Relaxed structures: P63mc CdSe(11-20) on Cmcm La3TaO7(110)

1 cell of CdSe(11-20) on 1 of La3TaO7(110), with [0001] along [1-10]; the film is strained by +3.4% and −4.4% in the plane and +0.4% along its normal. The learned potential PET-MAD placed the film on the substrate, for up to three pairs of terminations. DFT then relaxed up to 6 Å on each side of the interface, with the rest of the substrate held and the rest of the film rigid, and the same atoms of each slab alone.

The interface (22 Cd, 18 La, 42 O, 22 Se and 6 Ta atoms), relaxed in r2SCAN+rVV10:
110
Lattice="6.7355 0 0 0 7.7489 0 0 0 57.6" pbc="T T F"
O 2.303 1.428 7.057
La 1.176 0.002 8.065
La 4.007 2.03 8.317
O 6.221 1.352 8.698
O 3.35 7.594 9.1
O 3.652 4.165 9.209
O 2.603 1.977 10.531
O 1.033 7.422 10.562
O 1.021 4.251 10.726
La 5.808 5.769 10.751
Ta 2.973 0.011 11.006
La 6.647 1.972 11.016
Ta 2.922 3.9 10.957
O 4.886 0.261 11.403
O 3.245 5.852 11.402
O 4.926 3.628 11.465
O 2.577 0.291 12.908
O 2.667 3.633 12.931
O 6.131 5.842 12.957
O 6.365 1.937 13.371
La 1.692 5.812 13.566
La 5.055 0 14.022
La 5.055 3.875 14.022
La 1.682 1.937 14.478
O 3.745 5.812 14.673
O 3.96 1.937 14.992
O 0.796 4.141 15.207
O 0.796 7.482 15.207
O 0.15 1.937 16.739
O 5.224 4.141 16.763
O 5.224 7.482 16.763
La 3.366 5.812 16.977
Ta 0.423 0 17.144
Ta 0.423 3.875 17.144
La 4.216 1.937 17.31
O 2.358 0.267 17.525
O 2.358 3.608 17.525
O 0.696 5.812 17.549
O 0.05 0.267 19.08
O 0.05 3.608 19.08
O 3.622 5.812 19.295
O 3.837 1.937 19.614
La 5.9 5.812 19.809
La 2.527 0 20.265
La 2.527 3.875 20.265
La 5.89 1.937 20.721
O 1.168 5.756 20.981
O 1.45 1.963 21.334
O 5.009 4.171 21.418
O 4.913 7.512 21.364
O 2.64 7.482 22.757
O 4.338 1.97 22.916
O 2.695 4.104 22.939
Ta 4.647 0.001 23.321
Ta 4.6 3.879 23.307
La 0.907 5.813 23.29
La 1.787 1.835 23.545
O 6.538 0.358 23.6
O 4.976 5.847 23.749
O 6.537 3.517 23.772
O 3.769 0.278 25.022
O 4.273 3.779 25.264
O 1.365 5.183 25.578
La 3.508 5.944 26.017
La 6.405 3.814 26.222
O 5.414 5.488 27.261
Se 5.734 1.616 28.553
Cd 6.311 6.768 28.696
Se 2.221 6.735 28.768
Cd 3.28 1.262 29.246
Cd 6.317 2.821 30.829
Se 2.24 2.934 30.92
Se 5.663 5.398 30.92
Cd 3.046 5.473 30.919
Se 5.62 1.538 33.041
Cd 2.981 1.575 33.087
Cd 6.347 6.732 33.068
Se 2.251 6.783 33.078
Se 2.23 2.891 35.23
Cd 6.331 2.864 35.23
Cd 2.963 5.444 35.23
Se 5.598 5.416 35.23
Se 5.598 1.542 37.402
Cd 2.963 1.57 37.402
Cd 6.331 6.738 37.402
Se 2.23 6.766 37.402
Se 2.23 2.891 39.574
Cd 6.331 2.864 39.575
Cd 2.963 5.444 39.574
Se 5.598 5.416 39.574
Se 5.598 1.542 41.746
Cd 2.963 1.57 41.746
Cd 6.331 6.738 41.747
Se 2.23 6.766 41.746
Se 2.23 2.891 43.918
Cd 6.331 2.864 43.919
Cd 2.963 5.444 43.919
Se 5.598 5.416 43.919
Cd 2.989 1.548 46.042
Cd 6.357 6.758 46.042
Se 5.631 1.558 46.112
Se 2.263 6.748 46.114
Se 2.271 2.869 48.22
Se 5.638 5.431 48.217
Cd 6.355 2.854 48.339
Cd 2.986 5.447 48.338
Cd 3.291 1.127 49.877
Cd 6.661 7.17 49.876
Se 5.7 1.69 50.586
Se 2.332 6.605 50.588

The slab of Cmcm La3TaO7(110) alone (18 La, 42 O and 6 Ta atoms), relaxed in r2SCAN+rVV10:
66
Lattice="6.7355 0 0 0 7.7489 0 0 0 33.6" pbc="T T F"
O 2.303 1.428 6.71
La 1.176 0.002 7.718
La 4.007 2.03 7.97
O 6.221 1.352 8.35
O 3.35 7.594 8.752
O 3.652 4.165 8.861
O 2.603 1.977 10.184
O 1.033 7.422 10.214
O 1.021 4.251 10.378
La 5.808 5.769 10.404
Ta 2.922 3.9 10.609
Ta 2.973 0.011 10.659
La 6.647 1.972 10.668
O 4.886 0.261 11.056
O 4.926 3.628 11.117
O 3.245 5.852 11.054
O 2.577 0.291 12.561
O 2.667 3.633 12.584
O 6.131 5.842 12.61
O 6.365 1.937 13.024
La 1.692 5.812 13.218
La 5.055 0 13.674
La 5.055 3.875 13.674
La 1.682 1.937 14.131
O 3.745 5.812 14.325
O 3.96 1.937 14.645
O 0.796 4.141 14.86
O 0.796 7.482 14.86
O 0.15 1.937 16.391
O 5.224 4.141 16.415
O 5.224 7.482 16.415
La 3.366 5.812 16.63
Ta 0.423 0 16.796
Ta 0.423 3.875 16.796
La 4.216 1.937 16.962
O 2.358 0.267 17.177
O 2.358 3.608 17.177
O 0.696 5.812 17.201
O 0.05 0.267 18.732
O 0.05 3.608 18.732
O 3.622 5.812 18.948
O 3.837 1.937 19.267
La 5.9 5.812 19.462
La 2.527 0 19.918
La 2.527 3.875 19.918
La 5.89 1.937 20.374
O 1.167 5.77 20.645
O 1.453 1.967 20.989
O 4.915 7.505 21.023
O 5.004 4.167 21.05
O 2.649 7.498 22.441
O 4.346 1.971 22.554
O 2.7 4.123 22.575
Ta 4.611 3.881 22.946
Ta 4.656 0.013 22.984
La 0.923 5.829 22.953
O 6.549 0.37 23.248
La 1.791 1.866 23.191
O 6.549 3.551 23.412
O 4.976 5.847 23.423
O 3.836 0.277 24.709
O 4.242 3.722 24.872
O 1.355 5.225 25.285
La 3.56 5.896 25.639
La 6.391 3.851 25.899
O 5.273 5.29 26.925

The strained slab of P63mc CdSe(11-20) alone (22 Cd and 22 Se atoms), relaxed in r2SCAN+rVV10:
44
Lattice="6.7355 0 0 0 7.7489 0 0 0 35.84" pbc="T T F"
Se 5.636 1.672 6.907
Se 2.272 6.585 6.906
Cd 3.231 1.105 7.623
Cd 6.6 7.152 7.614
Cd 6.303 2.834 9.153
Cd 2.935 5.427 9.153
Se 2.218 2.85 9.28
Se 5.584 5.413 9.277
Se 5.58 1.538 11.382
Se 2.212 6.726 11.38
Cd 2.942 1.525 11.454
Cd 6.308 6.737 11.451
Cd 6.281 2.843 13.576
Se 2.18 2.87 13.576
Cd 2.913 5.423 13.576
Se 5.548 5.396 13.576
Cd 2.913 1.549 15.748
Se 5.548 1.521 15.748
Se 2.18 6.745 15.748
Cd 6.281 6.717 15.748
Cd 6.281 2.843 17.92
Se 2.18 2.87 17.92
Cd 2.913 5.423 17.92
Se 5.548 5.396 17.92
Cd 2.913 1.549 20.092
Se 5.548 1.521 20.092
Se 2.18 6.745 20.092
Cd 6.281 6.717 20.093
Cd 6.281 2.843 22.265
Se 2.18 2.87 22.264
Cd 2.913 5.423 22.264
Se 5.548 5.396 22.264
Cd 2.938 1.528 24.387
Cd 6.307 6.737 24.388
Se 5.581 1.537 24.458
Se 2.213 6.727 24.46
Se 2.221 2.849 26.566
Se 5.588 5.41 26.563
Cd 6.305 2.834 26.685
Cd 2.936 5.426 26.684
Cd 3.241 1.106 28.223
Cd 6.611 7.149 28.222
Se 5.65 1.67 28.931
Se 2.282 6.584 28.934

The interface (22 Cd, 18 La, 42 O, 22 Se and 6 Ta atoms), relaxed in r2SCAN+rVV10:
110
Lattice="6.7355 0 0 0 7.7489 0 0 0 56" pbc="T T F"
La 0.929 7.46 7.134
O 6.369 5.897 7.422
O 6.348 1.553 7.624
La 4.2 2.221 7.667
O 3.185 0.122 7.934
O 2.893 4.067 8.002
La 5.823 5.717 9.607
O 1.021 7.399 9.554
O 2.501 1.979 9.675
O 4.817 3.411 9.727
Ta 2.958 0.047 9.934
Ta 2.781 3.961 9.897
La 6.725 1.91 10.015
O 0.909 4.203 10.133
O 4.858 0.313 10.204
O 3.28 5.848 10.227
O 2.607 0.252 11.853
O 2.892 3.675 11.906
O 6.103 5.85 12.005
O 6.365 1.937 12.352
La 1.692 5.812 12.546
La 5.055 0 13.003
La 5.055 3.875 13.003
La 1.682 1.937 13.459
O 3.745 5.812 13.654
O 3.96 1.937 13.973
O 0.796 4.141 14.188
O 0.796 7.482 14.188
O 0.15 1.937 15.719
O 5.224 4.141 15.743
O 5.224 7.482 15.743
La 3.366 5.812 15.958
Ta 0.423 0 16.124
Ta 0.423 3.875 16.124
La 4.216 1.937 16.291
O 2.358 0.267 16.505
O 2.358 3.608 16.505
O 0.696 5.812 16.529
O 0.05 0.267 18.061
O 0.05 3.608 18.061
O 3.622 5.812 18.276
O 3.837 1.937 18.595
La 5.9 5.812 18.79
La 2.527 0 19.246
La 2.527 3.875 19.246
La 5.89 1.937 19.702
O 1.192 5.765 19.897
O 1.436 1.999 20.289
O 4.861 7.509 20.336
O 5.026 4.186 20.476
O 2.619 7.45 21.797
O 4.284 1.98 21.971
O 2.687 4.17 22.077
La 0.785 5.845 22.162
Ta 4.571 3.868 22.343
Ta 4.596 7.747 22.293
O 6.486 0.361 22.455
La 1.722 1.82 22.648
O 4.938 5.863 22.745
O 6.535 3.547 22.794
O 3.814 0.227 24.086
O 4.36 3.868 24.359
O 1.226 5.53 24.446
La 3.324 5.909 24.838
O 1.368 2.225 25.021
La 6.605 3.784 25.145
Cd 2.555 1.483 26.552
Se 5.064 1.78 27.105
Se 1.769 6.802 27.402
Cd 6.064 7.337 27.853
Se 1.703 2.856 29.092
Se 5.002 5.433 29.291
Cd 5.817 2.892 29.375
Cd 2.336 5.365 29.516
Cd 2.304 1.64 31.346
Se 4.959 1.53 31.464
Cd 5.695 6.725 31.514
Se 1.597 6.816 31.567
Se 1.609 2.837 33.637
Cd 5.71 2.809 33.638
Cd 2.342 5.389 33.638
Se 4.977 5.362 33.638
Cd 2.342 1.515 35.81
Se 4.977 1.487 35.81
Se 1.609 6.711 35.81
Cd 5.71 6.684 35.81
Se 1.609 2.837 37.982
Cd 5.71 2.809 37.982
Cd 2.342 5.389 37.982
Se 4.977 5.362 37.982
Cd 2.342 1.515 40.154
Se 4.977 1.487 40.154
Se 1.609 6.711 40.154
Cd 5.71 6.684 40.154
Se 1.609 2.837 42.326
Cd 5.71 2.809 42.326
Cd 2.342 5.389 42.326
Se 4.977 5.362 42.326
Cd 2.368 1.494 44.449
Cd 5.737 6.703 44.45
Se 5.01 1.503 44.52
Se 1.642 6.693 44.522
Se 1.65 2.815 46.628
Se 5.017 5.376 46.625
Cd 5.734 2.8 46.747
Cd 2.365 5.392 46.746
Cd 2.671 1.072 48.285
Cd 6.041 7.116 48.283
Se 5.079 1.636 48.993
Se 1.711 6.55 48.996

The slab of Cmcm La3TaO7(110) alone (18 La, 42 O and 6 Ta atoms), relaxed in r2SCAN+rVV10:
66
Lattice="6.7355 0 0 0 7.7489 0 0 0 32" pbc="T T F"
La 0.929 7.46 7.006
O 6.369 5.897 7.295
O 6.348 1.553 7.497
La 4.2 2.221 7.539
O 3.185 0.122 7.806
O 2.893 4.067 7.875
O 1.021 7.399 9.427
O 2.501 1.979 9.548
La 5.823 5.717 9.479
O 4.817 3.411 9.6
Ta 2.958 0.047 9.807
Ta 2.781 3.961 9.77
La 6.725 1.91 9.888
O 0.909 4.203 10.005
O 4.858 0.313 10.076
O 3.28 5.848 10.1
O 2.607 0.252 11.726
O 2.892 3.675 11.779
O 6.103 5.85 11.877
O 6.365 1.937 12.225
La 1.692 5.812 12.419
La 5.055 0 12.875
La 5.055 3.875 12.875
La 1.682 1.937 13.332
O 3.745 5.812 13.526
O 3.96 1.937 13.845
O 0.796 4.141 14.061
O 0.796 7.482 14.061
O 0.15 1.937 15.592
O 5.224 4.141 15.616
O 5.224 7.482 15.616
La 3.366 5.812 15.831
Ta 0.423 0 15.997
Ta 0.423 3.875 15.997
La 4.216 1.937 16.163
O 2.358 0.267 16.378
O 2.358 3.608 16.378
O 0.696 5.812 16.402
O 0.05 0.267 17.933
O 0.05 3.608 17.933
O 3.622 5.812 18.149
O 3.837 1.937 18.468
La 5.9 5.812 18.663
La 2.527 0 19.119
La 2.527 3.875 19.119
La 5.89 1.937 19.575
O 1.194 5.804 19.845
O 1.485 1.98 20.122
O 4.695 7.547 20.207
O 4.967 4.129 20.277
O 4.297 1.976 21.902
O 6.657 0.34 22.003
O 2.726 4.194 21.976
La 0.843 5.797 22.146
Ta 4.782 0.076 22.22
Ta 4.622 3.913 22.191
O 2.756 7.31 22.356
La 1.757 1.852 22.527
O 5.071 5.849 22.456
O 6.565 3.523 22.596
O 4.649 0.186 24.12
O 4.41 3.983 24.204
O 1.235 5.425 24.532
La 3.392 6.069 24.468
O 1.213 2.008 24.724
La 6.645 3.581 25.006

The interface (22 Cd, 18 La, 42 O, 22 Se and 6 Ta atoms), relaxed in r2SCAN+rVV10:
110
Lattice="6.7355 0 0 0 7.7489 0 0 0 57.6" pbc="T T F"
O 2.215 6.614 6.801
La 3.994 5.746 7.729
La 1.134 7.738 8.214
O 6.074 6.452 8.44
O 3.242 7.333 9.258
O 3.622 4.261 9.355
O 0.943 7.537 10.727
O 2.471 1.951 10.755
La 5.865 5.791 10.845
O 0.991 4.189 10.901
Ta 2.91 3.84 11.111
Ta 2.94 0.029 11.152
La 6.596 2.006 11.286
O 4.851 0.316 11.488
O 4.888 3.607 11.628
O 3.149 5.845 11.579
O 2.59 0.274 13.071
O 2.652 3.614 13.086
O 6.13 5.863 13.153
O 6.365 1.937 13.53
La 1.692 5.812 13.725
La 5.055 0 14.181
La 5.055 3.875 14.181
La 1.682 1.937 14.637
O 3.745 5.812 14.832
O 3.96 1.937 15.151
O 0.796 4.141 15.366
O 0.796 7.482 15.366
O 0.15 1.937 16.898
O 5.224 4.141 16.922
O 5.224 7.482 16.922
La 3.366 5.812 17.136
Ta 0.423 0 17.302
Ta 0.423 3.875 17.302
La 4.216 1.937 17.469
O 2.358 0.267 17.684
O 2.358 3.608 17.684
O 0.696 5.812 17.707
O 0.05 0.267 19.239
O 0.05 3.608 19.239
O 3.622 5.812 19.454
O 3.837 1.937 19.773
La 5.9 5.812 19.968
La 2.527 0 20.424
La 2.527 3.875 20.424
La 5.89 1.937 20.88
O 1.16 5.776 21.194
O 1.455 1.993 21.432
O 4.917 7.484 21.515
O 4.992 4.15 21.577
O 2.691 7.478 22.935
O 4.435 1.969 23.031
O 2.739 4.164 23.21
La 1.002 5.877 23.389
Ta 4.645 3.883 23.492
Ta 4.672 7.694 23.482
O 6.579 0.31 23.691
La 1.769 1.87 23.745
O 5.069 5.822 23.895
O 6.644 3.667 23.959
O 3.861 0.437 25.188
O 4.368 3.381 25.412
O 1.42 2.278 26.145
La 6.521 3.737 26.392
La 3.52 1.792 26.92
O 5.255 2.874 28.012
Se 5.233 6.927 28.763
Se 1.916 4.38 28.903
Cd 4.56 4.425 29.327
Cd 0.926 6.655 29.578
Cd 4.692 0.452 31.011
Cd 1.173 3.165 31.114
Se 2.025 0.615 31.157
Se 5.316 3.006 31.412
Se 1.971 4.46 33.323
Se 5.374 6.998 33.302
Cd 4.601 4.484 33.446
Cd 1.283 7.017 33.359
Cd 4.671 0.543 35.517
Se 2.037 0.57 35.517
Cd 1.304 3.123 35.517
Se 5.404 3.096 35.517
Se 2.037 4.445 37.689
Cd 4.671 4.417 37.689
Cd 1.304 6.998 37.689
Se 5.404 6.97 37.689
Cd 4.671 0.543 39.862
Se 2.037 0.57 39.861
Cd 1.304 3.123 39.861
Se 5.404 3.096 39.861
Se 2.037 4.445 42.033
Cd 4.671 4.417 42.034
Cd 1.304 6.998 42.033
Se 5.404 6.97 42.034
Cd 4.671 0.543 44.206
Se 2.037 0.57 44.205
Cd 1.304 3.123 44.206
Se 5.404 3.096 44.206
Cd 4.645 4.437 46.329
Cd 1.278 6.976 46.329
Se 2.004 4.427 46.401
Se 5.371 6.986 46.4
Se 1.996 0.548 48.507
Se 5.364 3.11 48.504
Cd 4.647 0.534 48.626
Cd 1.281 3.126 48.625
Cd 4.341 4.849 50.163
Cd 0.976 6.555 50.164
Se 1.935 4.284 50.875
Se 5.303 7.119 50.873

The slab of Cmcm La3TaO7(110) alone (18 La, 42 O and 6 Ta atoms), relaxed in r2SCAN+rVV10:
66
Lattice="6.7355 0 0 0 7.7489 0 0 0 34.56" pbc="T T F"
O 2.215 6.614 6.776
La 3.994 5.746 7.704
La 1.134 7.738 8.189
O 6.074 6.452 8.415
O 3.242 7.333 9.233
O 3.622 4.261 9.33
O 2.471 1.951 10.729
O 0.943 7.537 10.701
La 5.865 5.791 10.819
O 0.991 4.189 10.876
Ta 2.94 0.029 11.127
Ta 2.91 3.84 11.085
La 6.596 2.006 11.261
O 4.851 0.316 11.463
O 4.888 3.607 11.603
O 3.149 5.845 11.553
O 2.59 0.274 13.046
O 2.652 3.614 13.061
O 6.13 5.863 13.128
O 6.365 1.937 13.505
La 1.692 5.812 13.7
La 5.055 0 14.156
La 5.055 3.875 14.156
La 1.682 1.937 14.612
O 3.745 5.812 14.807
O 3.96 1.937 15.126
O 0.796 4.141 15.341
O 0.796 7.482 15.341
O 0.15 1.937 16.872
O 5.224 4.141 16.896
O 5.224 7.482 16.896
La 3.366 5.812 17.111
Ta 0.423 0 17.277
Ta 0.423 3.875 17.277
La 4.216 1.937 17.444
O 2.358 0.267 17.658
O 2.358 3.608 17.658
O 0.696 5.812 17.682
O 0.05 0.267 19.214
O 0.05 3.608 19.214
O 3.622 5.812 19.429
O 3.837 1.937 19.748
La 5.9 5.812 19.943
La 2.527 0 20.399
La 2.527 3.875 20.399
La 5.89 1.937 20.855
O 1.158 5.787 21.166
O 1.454 1.993 21.417
O 4.978 4.15 21.526
O 4.922 7.49 21.498
O 2.687 7.488 22.926
O 4.421 1.971 23.016
O 2.731 4.172 23.144
Ta 4.642 3.898 23.439
La 1 5.88 23.36
Ta 4.663 7.709 23.464
O 6.574 0.324 23.702
La 1.747 1.906 23.734
O 6.625 3.653 23.888
O 5.076 5.827 23.855
O 3.874 0.404 25.194
O 4.35 3.439 25.365
O 1.512 2.53 26.139
La 6.443 3.799 26.374
La 3.57 1.845 26.877
O 5.387 2.681 27.834
